Relaxed structures: amorphous Ti60W40 oxide

A learned potential made each cell by melting and quenching, and DFT then relaxed it at 0 K.

A cell of the glass, with its volume free (O72Ti18W12), relaxed in r2SCAN+rVV10:
102
Lattice="11.2774 0 0 0 11.2774 0 0 0 11.2774" pbc="T T T"
O 5.77 0.379 0.055
Ti 10.328 0.17 0.158
O 1.075 6.987 0.187
W 9.071 5.503 0.32
O 4.95 6.6 0.476
Ti 5.458 2.536 0.698
Ti 8.441 2.283 0.843
O 2.805 4.997 0.756
O 5.573 4.125 1.376
O 2.2 1.378 1.48
O 8.844 4.106 1.531
O 6.973 7.654 1.55
O 7.471 10.369 1.493
O 4.02 10.483 1.541
O 10.15 1.822 1.559
O 9.549 6.671 1.557
W 1.516 6.115 1.666
O 7.13 1.721 1.831
O 10.262 10.588 1.798
O 0.421 4.639 1.853
Ti 4.387 5.525 1.881
Ti 5.9 0.096 2.348
O 4.746 1.678 2.289
O 2.994 6.764 2.488
Ti 2.987 0.398 2.913
Ti 10.466 3.634 2.939
O 0.497 7.186 2.887
Ti 8.693 10.299 3.021
Ti 11.115 0.636 3.095
O 3.525 4.229 3.091
O 5.549 6.164 3.275
W 6.887 7.365 3.261
O 8.783 8.536 3.308
O 1.373 10.953 3.317
Ti 10.119 6.971 3.501
O 0.162 2.387 3.71
O 8.801 2.888 3.829
O 7.108 11.124 3.778
O 4.694 10.965 3.86
Ti 4.18 2.948 4.016
O 10.347 5.169 3.954
O 6.137 8.75 4.031
O 9.826 0 4.132
O 8.134 6.248 4.121
O 2.954 1.658 4.207
O 6.12 2.991 4.295
W 7.66 2.955 5.177
O 10.041 7.488 5.312
Ti 5.81 10.288 5.258
O 4.087 3.768 5.753
O 8.494 4.405 5.931
O 7.971 1.398 5.964
W 8.891 6.259 6.045
O 7.532 10.134 6.172
O 5.017 8.961 6.263
O 5.35 0.264 6.645
O 7.477 6.966 6.682
O 6.377 3.527 6.97
O 4.57 6.219 7.037
W 4.627 4.482 7.313
W 8.105 0.033 7.441
O 2.866 1.033 7.539
O 10.009 5.863 7.453
O 9.784 11.14 7.57
Ti 4.618 8.183 7.807
O 2.723 8.006 8.042
O 9.136 8.561 7.985
O 11.002 3.314 8.066
W 4.345 0.496 8.201
O 7.893 1.779 8.344
O 3.199 4.016 8.296
O 4.489 9.932 8.695
O 5.319 1.887 8.814
O 8.436 4.338 8.792
W 7.024 3.28 8.882
W 10.608 4.755 8.877
O 5.608 4.523 9.043
O 7.353 10.647 9.002
O 0.869 5.661 9.079
O 5.736 7.492 9.079
O 0.271 8.191 9.272
W 1.976 7.529 9.622
W 9.649 8.389 9.597
O 3.134 6.171 9.89
O 3.342 0.376 10.141
O 9.753 6.523 10.07
Ti 2.954 4.249 10.215
O 10.056 10.01 10.33
O 1.523 3.251 10.381
O 8.02 8.464 10.541
O 10.13 4.18 10.649
O 2.781 8.846 10.612
O 0.56 0.73 10.702
O 7.073 2.923 10.764
Ti 6.246 7.399 10.816
O 3.938 2.825 10.942
Ti 7.137 10.497 10.894
O 8.619 0.789 10.992
Ti 2.142 1.59 11.007
O 5.693 9.227 11.02
O 7.423 5.775 11.053
Ti 4.092 10.183 11.053

A cell of the glass, with its volume free (O72Ti18W12), relaxed in r2SCAN+rVV10:
102
Lattice="11.2535 0 0 0 11.2535 0 0 0 11.2535" pbc="T T T"
O 4.44 1.004 0.01
W 3.17 3.199 0.02
Ti 2.096 6.628 0.147
O 2.117 4.613 0.191
O 9.207 6.562 0.249
O 8.551 0.767 0.259
O 1.771 10.212 0.507
Ti 6.013 4.163 0.677
O 3.193 7.805 0.944
O 9.551 8.942 1.049
O 11.003 1.048 1.143
O 6.411 2.256 1.105
O 7.801 4.314 1.075
O 2.43 1.814 1.401
O 4.351 3.29 1.574
O 5.684 5.693 1.702
Ti 2.728 9.411 1.703
O 6.776 9.642 1.704
Ti 8.478 5.76 1.833
W 7.908 1.265 1.876
Ti 4.764 1.351 1.895
O 1.535 6.041 2.137
O 4.15 10.602 2.154
W 0.87 1.723 2.295
Ti 8.416 9.101 2.412
O 8.822 2.514 2.587
O 7.803 7.347 2.565
O 0.534 3.459 2.72
O 10.044 5.382 2.69
O 6.228 0.658 2.817
O 8.669 11.135 2.844
O 1.549 9.042 3.052
Ti 5.709 9.893 3.127
O 5.12 8.083 3.32
W 0.491 5.408 3.364
W 5.759 6.353 3.476
O 1.1 0.534 3.603
O 3.893 1.661 3.575
O 7.335 5.125 3.61
O 9.777 9.288 3.931
O 4.401 5.521 4.083
Ti 0.249 8.8 4.245
O 7.248 9.6 4.234
O 0.138 6.957 4.306
O 1.455 4.865 4.825
O 9.368 3.82 4.939
O 4.848 10.78 4.87
O 10.091 0.716 5.029
W 8.598 10.753 4.995
O 7.506 0.845 5.254
W 4.118 1.096 5.26
O 0.617 2.464 5.268
O 6.531 6.714 5.309
Ti 7.997 5.257 5.375
Ti 0.747 0.404 5.634
O 3.254 3.056 5.597
O 0.629 9.83 5.668
W 10.222 2.697 6.043
O 2.577 0.561 6.063
O 5.397 2.013 6.129
O 9.336 6.231 6.256
W 2.251 4.201 6.446
O 7.225 4.212 6.565
O 8.716 10.032 6.604
Ti 5.671 7.436 6.895
Ti 7.016 1.864 7.064
O 8.856 2.016 7.064
O 3.463 5.299 7.086
O 3.943 7.827 7.135
O 0.077 1.115 7.205
O 10.7 3.963 7.229
O 1.016 5.978 7.293
O 6.655 8.715 7.563
O 6.812 0.255 7.676
Ti 10.404 5.843 7.66
O 1.778 3.187 7.847
O 6.086 6.039 7.994
Ti 2.5 7.015 8.032
O 4.286 0.609 8.422
Ti 7.649 10.053 8.428
O 1.561 8.48 8.498
O 6.706 2.892 8.669
W 7.113 4.67 8.652
O 8.855 4.983 8.682
Ti 1.008 1.648 8.753
O 10.382 7.066 9.021
O 1.515 11.189 9.049
O 9.026 11.158 9.061
O 2.827 6.482 9.724
O 8.495 8.681 9.737
O 10.835 1.807 9.802
O 6.321 10.364 9.848
Ti 1.502 9.647 9.902
W 4.658 11.042 9.881
O 3.55 9.652 10.009
O 2.328 2.212 10.069
O 6.669 5.05 10.337
O 10.84 9.778 10.275
Ti 10.016 0.295 10.429
O 4.604 3.807 10.417
W 9.903 8.002 10.595
O 0.615 7.586 11.089

A cell of the glass, with its volume free (O72Ti18W12), relaxed in r2SCAN+rVV10:
102
Lattice="11.2681 0 0 0 11.2681 0 0 0 11.2681" pbc="T T T"
O 5.531 4.772 0.008
Ti 2.67 7.431 0.07
O 3.542 9.044 0.15
O 4.192 0.126 0.299
W 8.331 9.786 0.482
O 8.343 8.032 0.64
W 5.72 6.557 0.727
Ti 9.843 2.829 0.86
O 3.837 6.364 0.937
O 6.679 10.316 1.031
Ti 4.823 9.934 1.225
O 8.22 3.43 1.318
O 1.649 10.681 1.276
Ti 11.042 10.803 1.31
O 10.669 1.225 1.479
O 5.558 8.099 1.648
O 2.074 2.451 1.657
O 7.136 5.897 1.712
O 10.573 6.545 1.78
O 1.854 7.944 1.879
O 9.081 10.433 1.974
O 10.871 3.605 2.272
Ti 8.845 6.748 2.293
O 1.658 5.173 2.643
Ti 0.783 6.733 2.772
O 11.25 9.627 2.827
Ti 2.138 9.709 2.818
O 3.919 10.069 2.759
W 1.295 3.32 2.89
Ti 7.666 4.07 2.927
O 8.899 8.137 3.323
O 5.81 4.258 3.471
O 8.758 5.34 3.51
O 8.29 2.599 3.784
O 3.073 3.52 3.983
Ti 9.807 9.613 4.041
O 1.782 10.947 4.182
O 0.896 2.192 4.291
O 3.746 6.299 4.302
O 9.542 0.103 4.41
W 4.352 4.63 4.47
O 0.211 6.639 4.543
O 2.206 8.571 4.5
O 5.313 8.327 4.762
Ti 8.838 1.571 5.121
O 11.063 9.328 5.344
Ti 3.674 7.901 5.468
O 8.106 8.937 5.483
O 7.323 0.739 5.811
O 0.782 4.335 5.78
O 6.58 6.152 5.841
W 1.439 10.098 5.783
Ti 0.601 2.349 6.147
O 7.052 3.279 6.071
O 10.1 2.326 6.232
O 4.62 4.347 6.18
W 6.598 8.375 6.172
O 4.638 1.241 6.342
W 0.544 6.04 6.264
O 0.973 0.431 6.391
O 2.103 6.848 6.451
O 3.209 9.749 6.493
O 10.182 6.791 6.845
O 5.931 9.9 6.766
W 6.215 1.629 6.957
O 4.656 7.493 7.02
W 6.622 4.827 7.074
O 0.842 9.315 7.576
O 1.57 2.542 7.684
O 8.18 5.164 7.82
O 7.219 7.698 7.846
Ti 4.403 10.574 7.923
O 8.171 1.71 8.148
O 5.942 3.16 8.099
O 0.602 5.429 8.176
Ti 9.029 7.045 8.229
O 5.971 0.526 8.455
O 5.543 5.415 8.558
O 10.797 0.128 8.72
Ti 4.9 7.339 8.849
O 9.668 8.72 8.758
O 3.182 0.261 8.928
O 4.718 9.252 9
W 11.165 9.758 9.058
Ti 2.176 2.204 9.351
O 9.86 6.213 9.584
O 3.363 6.997 9.621
W 7.701 1.135 9.738
O 3.795 2.937 9.819
Ti 5.352 3.691 9.859
W 0.2 5.182 9.941
O 1.37 3.792 10.034
O 7.827 10.56 10.031
O 1.341 9.462 10.187
O 6.131 7.27 10.413
O 6.461 2.227 10.469
O 1.49 1.048 10.566
Ti 2.651 10.894 10.739
O 9.071 1.602 10.757
O 10.285 4.075 10.868
O 1.049 6.41 10.933
O 10.195 10.045 11.051

A cell of the glass, with its volume free (O72Ti18W12), relaxed in r2SCAN+rVV10:
102
Lattice="11.5297 0 0 0 11.5297 0 0 0 11.5297" pbc="T T T"
O 6.269 5.373 0.183
O 8.426 7.929 0.349
W 3.886 11.477 0.407
W 1.946 6.654 0.565
O 2.902 5.252 0.744
O 4.68 1.432 0.816
Ti 10.715 0.395 0.924
O 6.398 2.932 1.066
O 2.304 0.254 1.203
O 3.244 7.988 1.233
W 7.574 4.24 1.269
O 4.779 10.204 1.285
O 0.065 1.832 1.475
Ti 8.03 7.718 2.032
O 0.051 10.405 2.005
O 9.088 11.437 1.973
O 0.984 7.13 2.139
O 7.591 5.9 2.306
O 5.984 7.743 2.263
Ti 1.657 1.603 2.394
Ti 4.949 2.842 2.405
Ti 4.337 8.621 2.438
O 3.091 2.656 2.624
O 5.159 4.634 2.582
O 8.389 3.437 2.689
O 9.798 7.363 2.73
O 11.094 4.964 2.992
O 7.948 9.295 3.235
O 2.616 9.811 3.25
W 11.287 6.6 3.436
Ti 5.721 6.134 3.465
O 3.959 7.144 3.59
W 0.829 10.182 3.607
O 1.061 0.628 3.725
O 6.068 2.305 3.689
W 8.765 11.001 3.668
O 0.342 8.569 4.16
O 4.942 9.534 4.284
O 10.353 10.624 4.315
O 3.819 0.499 4.369
O 8.601 1.176 4.389
Ti 7.647 3.081 4.426
O 6.911 4.682 4.617
O 1.516 6.127 4.595
O 6.606 7.121 4.856
O 7.176 10.89 4.919
Ti 6.928 8.903 5.146
W 3.588 10.501 5.097
O 4.649 5.597 5.151
O 10.507 6.466 5.246
O 9.547 3.732 5.291
W 3.055 6.678 5.308
O 1.651 10.546 5.471
O 2.905 8.433 5.718
O 8.503 8.789 5.918
Ti 7.7 0.622 6.229
O 7.501 2.46 6.3
W 9.737 5.178 6.272
Ti 6.189 5.562 6.337
O 8.112 5.663 6.777
O 6.019 9.001 6.751
O 10.959 9.086 6.801
O 5.614 3.96 6.931
O 3.956 10.887 6.866
O 3.046 6.108 7.001
Ti 1.155 9.409 7.044
O 9.034 11.276 7.017
O 6.345 0.609 7.472
Ti 9.322 9.503 7.452
O 10.677 4.913 7.741
O 5.961 6.532 7.89
Ti 6.258 2.662 7.976
O 1.565 8.02 8.027
O 1.14 10.779 8.255
Ti 4.766 0.098 8.41
O 8.009 8.505 8.501
O 4.119 8.319 8.601
W 5.864 8.571 8.55
O 4.7 1.855 8.674
Ti 2.688 6.816 8.838
O 10.526 1.406 8.943
O 8.049 2.55 8.981
O 1.448 5.481 9.039
O 9.995 10.026 9.203
O 5.916 10.286 9.171
Ti 11.264 11.219 9.291
O 6.074 3.968 9.376
O 7.938 5.848 9.649
O 10.277 7.076 9.578
Ti 11.333 5.549 9.684
O 4.223 5.926 9.758
W 9.516 2.49 9.993
W 5.99 5.659 9.955
Ti 8.569 7.475 9.983
O 10.752 3.788 10.083
O 6.297 7.67 10.158
O 3.769 11.316 10.15
O 2.223 7.541 10.522
O 0.123 11.34 11.058
O 9.394 1.328 11.362
O 0.358 5.906 11.428
O 8.689 3.919 11.479

A cell of the glass, with its volume free (O72Ti18W12), relaxed in r2SCAN+rVV10:
102
Lattice="11.7358 0 0 0 11.7358 0 0 0 11.7358" pbc="T T T"
Ti 7.843 2.563 0.039
O 0.864 3.892 0.077
O 11.408 6.293 0.094
O 8.857 6.663 0.322
O 0.69 10.717 0.323
O 9.171 0.233 0.424
W 1.62 5.511 0.37
O 3.358 5.245 0.58
O 3.782 7.841 0.79
O 9.515 2.839 0.904
O 5.988 5.5 1.004
O 10.66 8.715 1.081
O 6.85 1.597 1.296
O 7.751 9.578 1.506
W 7.262 11.553 1.579
W 4.726 6.674 1.66
O 0.216 1.586 1.784
Ti 0.124 9.859 1.8
Ti 10.187 1.169 2.018
O 1.311 6.229 1.98
O 1.457 8.916 2.467
O 5.974 7.704 2.594
O 10.912 11.196 2.7
O 6.067 10.902 2.78
O 8.595 0.122 2.896
O 1.559 3.543 3.01
O 3.7 6.186 3.035
O 10.085 5.715 3.185
Ti 6.878 9.161 3.18
Ti 2.142 7.417 3.272
O 10.364 2.133 3.534
W 0.589 2.25 3.566
O 3.556 8.639 3.878
O 8.427 9.26 4.081
Ti 9.727 10.567 4.141
O 1.525 0.864 4.314
O 11.138 9.393 4.413
O 7.854 6.608 4.747
W 9.577 5.894 4.811
O 1.358 7.324 4.81
O 5.972 9.12 4.99
O 3.862 11.175 5.153
O 0.252 3.045 5.284
W 4.212 9.429 5.303
O 9.721 4.247 5.562
O 10.67 7.074 5.581
O 9.711 11.404 5.695
O 4.126 6.289 5.753
Ti 0.251 8.569 5.772
O 1.766 9.808 5.827
Ti 2.055 11.591 5.864
O 4.117 2.933 6.408
Ti 7.57 7.535 6.377
W 10.993 3.273 6.836
O 3.917 8.583 6.856
O 8.091 9.244 6.949
O 0.515 0.27 7.064
O 11.056 9.601 7.118
O 6.047 11.235 7.147
O 10.02 1.891 7.23
O 8.697 6.486 7.204
O 2.938 0.548 7.288
W 4.365 6.606 7.415
O 6.102 7.341 7.369
Ti 10.586 11.266 7.361
O 0.958 7.559 7.723
O 10.83 4.85 7.806
O 0.688 2.82 7.861
O 3.163 5.155 7.903
W 4.16 3.528 8.004
W 7.31 10.475 8.022
O 5.498 5.082 8.073
O 8.325 3.949 8.214
Ti 1.766 1.349 8.392
O 8.689 11.584 8.49
Ti 9.376 5.53 8.71
O 5.663 2.77 8.829
O 3.476 7.44 8.947
O 2.964 2.651 9.05
Ti 6.881 4.152 9.117
W 1.704 7.899 9.254
O 2.076 9.674 9.286
O 6.613 9.684 9.457
O 10.84 11.092 9.461
O 7.545 5.935 9.64
O 10.042 7.015 9.585
O 1.523 0.436 9.896
Ti 9.524 0.493 10.334
O 8.066 1.69 10.262
O 9.954 4.398 10.339
Ti 0.71 10.602 10.269
O 0.188 8.542 10.401
O 10.792 1.755 10.462
O 1.735 6.443 10.508
O 9.003 9.119 10.814
O 7.078 4.027 11.09
W 10.327 7.607 11.322
Ti 7.316 9.295 11.279
Ti 10.826 3.345 11.351
Ti 7.25 6.096 11.45
O 6.41 7.73 11.451
O 6.681 11.086 11.628

A cell of the glass, with its volume free (O72Ti18W12), relaxed in r2SCAN+rVV10:
102
Lattice="11.3997 0 0 0 11.3997 0 0 0 11.3997" pbc="T T T"
O 0.684 0.661 0.007
O 4.524 1.64 0.12
Ti 10.407 8.538 0.109
O 8.882 7.608 0.198
O 3.31 10.755 0.225
O 7.51 4.667 0.337
O 1.398 8.906 0.429
O 2.678 5.718 0.787
O 0.05 6.92 0.755
O 6.707 0.377 0.861
O 4.871 4.415 0.986
Ti 7.826 6.311 1.101
O 3.678 7.907 1.061
O 9.68 0.613 1.219
Ti 10.768 5.178 1.298
W 4.124 2.768 1.602
Ti 1.729 7.272 1.556
O 0.121 3.449 1.671
Ti 4.578 6.288 1.667
O 2.573 1.525 1.767
O 10.31 9.509 1.845
O 6.289 6.758 2.025
O 9.218 5.668 2.1
O 2.804 3.729 2.584
Ti 1.138 2.497 2.689
O 0.963 5.811 2.735
O 5.24 2.248 2.766
W 10.235 11.04 2.805
O 0.102 0.995 2.984
O 1.745 8.35 3.023
O 3.62 6.12 3.161
O 8.725 11.252 3.71
O 6.122 4.8 3.969
W 2.145 5.048 3.954
O 3.082 10.817 4.047
O 0.998 3.658 4.246
Ti 1.59 9.636 4.228
O 11.254 10.211 4.174
O 6.208 10.634 4.517
O 3.594 4.055 5.006
O 4.387 8.715 5.148
W 4.522 10.496 5.147
O 4.64 1.17 5.258
O 2.016 6.157 5.332
Ti 7.881 10.821 5.451
W 5.881 5.026 5.653
O 8.228 9.104 5.719
O 1.951 8.887 5.768
O 2.127 2.001 5.898
W 3.849 2.553 6.048
O 4.642 6.288 6.035
O 9.666 0.231 6.16
Ti 3.111 7.514 6.245
O 7.479 5.472 6.331
O 5.581 3.434 6.512
O 9.678 6.683 6.512
O 4.175 10.697 6.927
O 0.999 0.069 7.014
O 7.14 0.06 6.967
O 10.92 9.101 6.955
Ti 9.176 8.289 7.075
W 10.733 10.862 7.355
O 1.503 7.088 7.551
Ti 8.816 5.598 7.747
Ti 1.759 1.686 7.842
O 3.898 8.051 7.753
O 3.533 2.511 7.851
O 6.244 9.181 8.128
O 9.354 3.873 8.165
O 9.028 9.999 8.197
O 0.556 2.843 8.348
O 8.193 7.353 8.459
Ti 4.366 9.602 8.478
Ti 7.403 10.677 8.64
O 10.599 5.83 8.746
O 7.152 5.002 8.863
O 10.759 0.321 8.979
W 0.833 6.808 9.135
Ti 10.717 3.921 9.348
O 2.656 9.717 9.326
O 2.371 0.89 9.415
O 5.483 11.308 9.52
O 1.243 4.966 9.671
Ti 6.711 8.106 9.655
O 11.223 8.187 9.726
O 4.485 4.891 9.804
O 7.978 0.681 9.869
O 2.351 7.191 10.129
O 4.8 8.722 10.212
W 6.265 4.726 10.333
O 7.437 9.479 10.299
O 10.106 2.346 10.393
O 6.388 2.845 10.36
Ti 2.803 4.791 10.65
W 6.337 1.001 10.718
O 6.338 6.606 10.834
O 10.007 10.194 10.832
W 10.384 0.638 10.878
W 3.056 9.084 11.002
Ti 2.574 1.104 11.145
O 2.57 3.085 11.128
O 10.33 4.74 11.068
